Relaxed point defects in InVO4 (I41/amd)

Each is one defect in a periodic cell, named by the atoms that it adds and removes. Nearby atoms may have rearranged, and its site needn't be the most stable one. Unless it was free, the lattice is the bulk crystal's, which may come from another functional.

One V vacancy (In16O64V15, net moment 1 μB), relaxed in r2SCAN:
95
Lattice="6.8069 -6.8069 6.3301 13.6139 0 12.6603 -13.6139 13.6139 0" pbc="T T T"
O -11.641 11.938 0.356
O -6.832 7.162 1.347
O -0.25 0.973 1.423
O -0.87 1.894 2.114
V -6.723 8.512 2.335
In -3.536 5.101 2.382
In -10.113 11.88 2.36
O -1.31 1.439 3.354
O -8.038 8.493 3.483
O -5.407 8.511 3.466
O 1.458 1.704 3.636
O 3.509 -2.995 4.377
O -3.554 3.768 4.525
O -3.589 6.417 4.482
O 3.6 -0.39 4.625
O -0.085 3.828 5.064
In 0.147 1.678 5.179
O -6.743 10.61 5.201
In -6.867 8.491 5.393
V 3.548 -1.751 5.574
V -3.533 5.111 5.567
O -2.239 8.433 5.967
O -4.92 8.519 6.236
O 2.003 1.734 6.4
O -2.165 5.154 6.607
O 2.198 -1.753 6.668
O 4.869 -1.839 6.675
O 1.995 5.101 6.653
In 6.929 -1.564 6.985
In -0.079 5.083 7.043
V 3.453 1.729 7.192
V -3.51 8.486 7.164
O 6.764 0.447 7.551
O -0.066 7.181 7.56
O -0.025 3.069 7.697
O -3.373 7.164 8.239
O -3.347 9.852 8.162
O 3.55 0.369 8.251
O 3.553 3.056 8.288
V 6.873 1.738 8.681
In 3.498 5.14 8.673
V -0.032 8.507 8.662
In -3.539 11.903 8.696
O 7.911 -1.838 8.944
O -1.207 5.089 9.173
O 1.442 5.059 9.337
O 5.285 -1.745 9.362
O 8.265 1.719 9.613
O 1.299 8.478 9.729
O 5.602 1.696 9.833
O -1.328 8.5 9.756
V 6.704 -1.728 10.236
In 10.221 -5.087 10.295
In 3.493 1.679 10.264
V 0.08 5.066 10.299
O 3.533 6.4 10.674
O 10.066 -2.912 10.753
O 10.022 -0.294 10.78
O 3.513 3.749 10.843
O 6.843 -0.36 11.236
O 6.839 3.724 11.233
O 0.042 6.441 11.317
O -0.034 10.558 11.301
V 3.534 5.112 11.833
V 10.085 -1.628 11.85
In 6.681 1.686 11.899
In -0.02 8.511 11.862
O 11.47 -5.013 12.278
O 2.122 8.446 12.339
O 8.774 1.8 12.395
O 11.451 -1.674 12.892
O 4.838 5.099 12.908
O 2.195 5.159 12.913
In 13.51 -1.714 13.405
V 10.132 1.744 13.408
In 6.903 5.131 13.394
V 3.511 8.47 13.356
O 13.619 -3.757 13.92
O 6.727 3.048 13.931
O 10.16 0.366 14.395
O 3.532 9.806 14.429
O 3.514 7.156 14.457
O 10.177 2.995 14.608
O 12.453 -1.597 15.355
O 7.982 5.132 15.494
O 15.096 -1.663 15.637
O 5.329 5.159 15.691
In 17.106 -5.071 16.536
V 13.712 -1.702 16.579
In 10.176 1.707 16.589
V 6.701 5.123 16.641
O 13.681 -0.479 17.772
O 6.756 6.381 17.879
O 18.252 -5.029 18.626
O 11.62 1.667 18.564
